Relaxed structures from a DFT study of MoF6 adsorbed on Mo(110) precovered with 3.6 CH3 per nm²

They can include metastable forms and reference structures, such as a clean host or a free molecule. Learned potentials proposed many of the starting structures, and made any amorphous part.

A slab (C4F6H12Mo65, net moment 1.8 μB), relaxed in rev-vdW-DF2 with the first 32 atoms held:
87
Lattice="10.9074 0 0 -3.6358 10.2836 0 0 0 25" pbc="T T F"
Mo 0 0 6
Mo 2.727 0 6
Mo 5.454 0 6
Mo 8.181 0 6
Mo -0.909 2.571 6
Mo 1.818 2.571 6
Mo 4.545 2.571 6
Mo 7.272 2.571 6
Mo -1.818 5.142 6
Mo 0.909 5.142 6
Mo 3.636 5.142 6
Mo 6.363 5.142 6
Mo -2.727 7.713 6
Mo 0 7.713 6
Mo 2.727 7.713 6
Mo 5.454 7.713 6
Mo 0.909 1.285 8.226
Mo 3.636 1.285 8.226
Mo 6.363 1.285 8.226
Mo 9.089 1.285 8.226
Mo 0 3.856 8.226
Mo 2.727 3.856 8.226
Mo 5.454 3.856 8.226
Mo 8.181 3.856 8.226
Mo -0.909 6.427 8.226
Mo 1.818 6.427 8.226
Mo 4.545 6.427 8.226
Mo 7.272 6.427 8.226
Mo -1.818 8.998 8.226
Mo 0.909 8.998 8.226
Mo 3.636 8.998 8.226
Mo 6.363 8.998 8.226
Mo -1.813 5.155 10.435
Mo 0.002 0.018 10.451
Mo -0.915 2.587 10.464
Mo 1.813 2.558 10.453
Mo 4.546 2.555 10.469
Mo 7.278 2.563 10.454
Mo 0.902 5.146 10.467
Mo 3.629 5.132 10.458
Mo 6.366 5.152 10.471
Mo 0.001 7.714 10.457
Mo 2.736 7.71 10.492
Mo 5.447 7.725 10.492
Mo 8.172 7.717 10.473
Mo -0.891 10.276 10.466
Mo 1.855 10.257 10.454
Mo 4.531 10.268 10.455
Mo 0.984 1.3 12.61
Mo 3.626 1.313 12.586
Mo 6.462 1.279 12.641
Mo 9.163 1.335 12.589
Mo 2.774 3.825 12.625
Mo 5.451 3.812 12.597
Mo -0.083 3.863 12.621
Mo 8.094 3.879 12.631
Mo 4.527 6.342 12.626
Mo -0.895 6.425 12.638
Mo 1.815 6.376 12.607
Mo 0.929 8.926 12.637
Mo -1.816 9.025 12.597
Mo 6.414 9.071 12.59
Mo 7.26 6.385 12.651
Mo 3.558 9.053 12.767
C -0.258 2.126 14.339
C 6.621 3.014 14.375
C 2.905 5.469 14.362
C -0.652 8.171 14.354
F 6.091 6.6 14.548
H 9.681 1.688 14.72
H 6.622 1.948 14.749
H 7.612 3.437 14.727
H 2.803 4.397 14.718
H -0.702 7.103 14.724
H 0.344 8.545 14.737
F 6.605 9.174 14.726
H -0.234 3.169 14.759
F 4.027 8.61 14.789
H 0.528 1.571 14.907
H 3.824 5.825 14.866
H 2.073 6.006 14.887
H 5.87 3.528 15.015
H -1.404 8.705 14.979
Mo 5.605 8.038 16.042
F 4.488 6.735 16.798
F 7.213 7.602 16.927
F 5.283 9.527 17.137

A slab (C4F6H12Mo65, net moment 1.7 μB), relaxed in rev-vdW-DF2 with the first 32 atoms held:
87
Lattice="10.9074 0 0 -3.6358 10.2836 0 0 0 25" pbc="T T F"
Mo 0 0 6
Mo 2.727 0 6
Mo 5.454 0 6
Mo 8.181 0 6
Mo -0.909 2.571 6
Mo 1.818 2.571 6
Mo 4.545 2.571 6
Mo 7.272 2.571 6
Mo -1.818 5.142 6
Mo 0.909 5.142 6
Mo 3.636 5.142 6
Mo 6.363 5.142 6
Mo -2.727 7.713 6
Mo 0 7.713 6
Mo 2.727 7.713 6
Mo 5.454 7.713 6
Mo 0.909 1.285 8.226
Mo 3.636 1.285 8.226
Mo 6.363 1.285 8.226
Mo 9.089 1.285 8.226
Mo 0 3.856 8.226
Mo 2.727 3.856 8.226
Mo 5.454 3.856 8.226
Mo 8.181 3.856 8.226
Mo -0.909 6.427 8.226
Mo 1.818 6.427 8.226
Mo 4.545 6.427 8.226
Mo 7.272 6.427 8.226
Mo -1.818 8.998 8.226
Mo 0.909 8.998 8.226
Mo 3.636 8.998 8.226
Mo 6.363 8.998 8.226
Mo 10.901 0.008 10.447
Mo -1.784 5.126 10.427
Mo 1.822 10.269 10.428
Mo 2.719 0.008 10.47
Mo -0.897 2.568 10.486
Mo 1.804 2.573 10.461
Mo 4.545 2.564 10.466
Mo 7.289 2.555 10.463
Mo 0.91 5.143 10.47
Mo 3.64 5.139 10.462
Mo 6.363 5.142 10.481
Mo -2.723 7.713 10.465
Mo 0.005 7.718 10.455
Mo 2.741 7.712 10.494
Mo 5.458 7.708 10.462
Mo 4.541 10.274 10.472
Mo 3.645 1.319 12.574
Mo 6.388 1.291 12.617
Mo 8.167 3.826 12.614
Mo 2.809 3.875 12.597
Mo 5.483 3.854 12.626
Mo -0.862 6.444 12.622
Mo 1.84 6.425 12.606
Mo 7.302 6.379 12.574
Mo 6.353 8.909 12.604
Mo -1.86 8.997 12.604
Mo 0.904 8.965 12.636
Mo 3.57 9.036 12.633
Mo 9.143 1.243 12.661
Mo 0.961 1.253 12.656
Mo -0.064 3.912 12.694
Mo 4.581 6.424 12.727
C 6.686 2.989 14.347
C 2.897 5.443 14.376
C -0.669 8.152 14.352
C 4.893 8.308 14.368
H 6.678 1.909 14.692
H 7.677 3.374 14.727
H 2.724 4.371 14.701
H -0.699 7.09 14.738
H 0.319 8.556 14.726
H 5.837 8.835 14.708
F 0.962 1.271 14.797
F 9.232 1.297 14.78
F 0.061 3.732 14.795
H 4.071 8.922 14.833
H 3.844 5.709 14.893
H 2.089 6.008 14.905
H 4.919 7.363 14.947
H 5.943 3.487 15.007
H -1.434 8.687 14.961
Mo -0.299 2.151 16.094
F 9.172 3.161 16.72
F 10.495 0.577 17.119
F 1.118 2.79 17.152

A slab (C4F6H12Mo65, net moment 1.7 μB), relaxed in rev-vdW-DF2 with the first 32 atoms held:
87
Lattice="10.9074 0 0 -3.6358 10.2836 0 0 0 25" pbc="T T F"
Mo 0 0 6
Mo 2.727 0 6
Mo 5.454 0 6
Mo 8.181 0 6
Mo -0.909 2.571 6
Mo 1.818 2.571 6
Mo 4.545 2.571 6
Mo 7.272 2.571 6
Mo -1.818 5.142 6
Mo 0.909 5.142 6
Mo 3.636 5.142 6
Mo 6.363 5.142 6
Mo -2.727 7.713 6
Mo 0 7.713 6
Mo 2.727 7.713 6
Mo 5.454 7.713 6
Mo 0.909 1.285 8.226
Mo 3.636 1.285 8.226
Mo 6.363 1.285 8.226
Mo 9.089 1.285 8.226
Mo 0 3.856 8.226
Mo 2.727 3.856 8.226
Mo 5.454 3.856 8.226
Mo 8.181 3.856 8.226
Mo -0.909 6.427 8.226
Mo 1.818 6.427 8.226
Mo 4.545 6.427 8.226
Mo 7.272 6.427 8.226
Mo -1.818 8.998 8.226
Mo 0.909 8.998 8.226
Mo 3.636 8.998 8.226
Mo 6.363 8.998 8.226
Mo -0.891 2.582 10.443
Mo 0.015 7.71 10.447
Mo 2.715 0.001 10.46
Mo 5.448 0.004 10.478
Mo 8.178 0.005 10.467
Mo 10.899 0 10.469
Mo 1.832 2.563 10.453
Mo 4.529 2.581 10.47
Mo 7.259 2.566 10.455
Mo -1.811 5.145 10.46
Mo 0.917 5.134 10.464
Mo 3.645 5.14 10.479
Mo 6.374 5.141 10.454
Mo 2.732 7.708 10.462
Mo 5.431 7.713 10.456
Mo 8.179 7.71 10.476
Mo 0.831 1.242 12.613
Mo 6.339 1.289 12.597
Mo 9.023 1.309 12.625
Mo 0.047 3.781 12.58
Mo 2.708 3.856 12.646
Mo 8.225 3.9 12.597
Mo -0.905 6.406 12.641
Mo 4.589 6.444 12.602
Mo 1.803 6.492 12.621
Mo 7.261 6.454 12.616
Mo -1.792 8.968 12.624
Mo 0.848 9.014 12.575
Mo 6.424 8.99 12.64
Mo 3.651 1.263 12.684
Mo 5.464 3.86 12.674
Mo 3.673 9.003 12.691
C 8.453 5.556 14.347
C 7.555 0.615 14.396
C 3.332 7.098 14.381
C -2.978 9.863 14.361
H 0.706 0.648 14.728
H 8.537 1.085 14.718
H 8.384 4.488 14.711
H 2.357 6.609 14.696
F 3.649 1.403 14.802
F 5.404 3.757 14.794
F 2.758 3.902 14.785
H -1.479 5.928 14.769
H 6.96 9.467 14.776
H 7.664 6.093 14.929
H 4.111 6.467 14.881
H 3.326 8.05 14.947
H -2.184 9.344 14.949
H 3.95 9.892 14.868
H 6.793 1.183 14.977
Mo 3.988 2.981 16.096
F 5.385 1.964 16.807
F 2.533 2.386 17.125
F 4.129 4.573 17.094

A slab (C4F6H12Mo65, net moment 1.8 μB), relaxed in rev-vdW-DF2 with the first 32 atoms held:
87
Lattice="10.9074 0 0 -3.6358 10.2836 0 0 0 25" pbc="T T F"
Mo 0 0 6
Mo 2.727 0 6
Mo 5.454 0 6
Mo 8.181 0 6
Mo -0.909 2.571 6
Mo 1.818 2.571 6
Mo 4.545 2.571 6
Mo 7.272 2.571 6
Mo -1.818 5.142 6
Mo 0.909 5.142 6
Mo 3.636 5.142 6
Mo 6.363 5.142 6
Mo -2.727 7.713 6
Mo 0 7.713 6
Mo 2.727 7.713 6
Mo 5.454 7.713 6
Mo 0.909 1.285 8.226
Mo 3.636 1.285 8.226
Mo 6.363 1.285 8.226
Mo 9.089 1.285 8.226
Mo 0 3.856 8.226
Mo 2.727 3.856 8.226
Mo 5.454 3.856 8.226
Mo 8.181 3.856 8.226
Mo -0.909 6.427 8.226
Mo 1.818 6.427 8.226
Mo 4.545 6.427 8.226
Mo 7.272 6.427 8.226
Mo -1.818 8.998 8.226
Mo 0.909 8.998 8.226
Mo 3.636 8.998 8.226
Mo 6.363 8.998 8.226
Mo 4.561 2.584 10.445
Mo 6.352 5.141 10.449
Mo -0.013 7.703 10.433
Mo 5.46 0.002 10.467
Mo 1.814 2.567 10.453
Mo 7.283 2.57 10.455
Mo 9.995 2.572 10.462
Mo 3.625 5.147 10.458
Mo -1.819 5.15 10.481
Mo 0.899 5.157 10.468
Mo 2.731 7.712 10.471
Mo 5.48 7.717 10.456
Mo 8.179 7.7 10.489
Mo -0.896 10.282 10.464
Mo 4.56 10.261 10.472
Mo 7.271 10.276 10.48
Mo 0.945 1.318 12.612
Mo 3.594 1.348 12.631
Mo 6.305 1.251 12.632
Mo 9.175 1.265 12.634
Mo 5.477 3.738 12.571
Mo -0.031 3.83 12.626
Mo 8.143 3.821 12.602
Mo 2.723 3.883 12.634
Mo 7.188 6.335 12.598
Mo 4.49 6.364 12.602
Mo 1.766 6.451 12.616
Mo 1 9.011 12.617
Mo 3.711 8.974 12.627
Mo -1.68 9.076 12.567
Mo -0.883 6.461 12.722
Mo 6.335 9.055 12.742
C 2.154 0.506 14.352
C 9.338 3.019 14.353
C 3 5.59 14.351
C 2.469 9.826 14.358
H 6.132 0.606 14.74
H -0.587 3.446 14.722
H 2.942 4.531 14.74
H 3.984 5.976 14.744
F 7.028 6.062 14.74
F 7.083 8.674 14.706
H 1.491 9.413 14.744
H -1.48 9.732 14.723
H 3.109 0.939 14.766
H 9.335 1.963 14.751
F -1.384 6.826 14.755
H 1.352 1.004 14.947
H 2.227 6.141 14.94
H 8.568 3.549 14.961
H 3.247 9.298 14.959
Mo 7.925 7.273 16.049
F -1.912 8.674 16.671
F 8.49 5.82 17.101
F 6.357 7.443 17.067
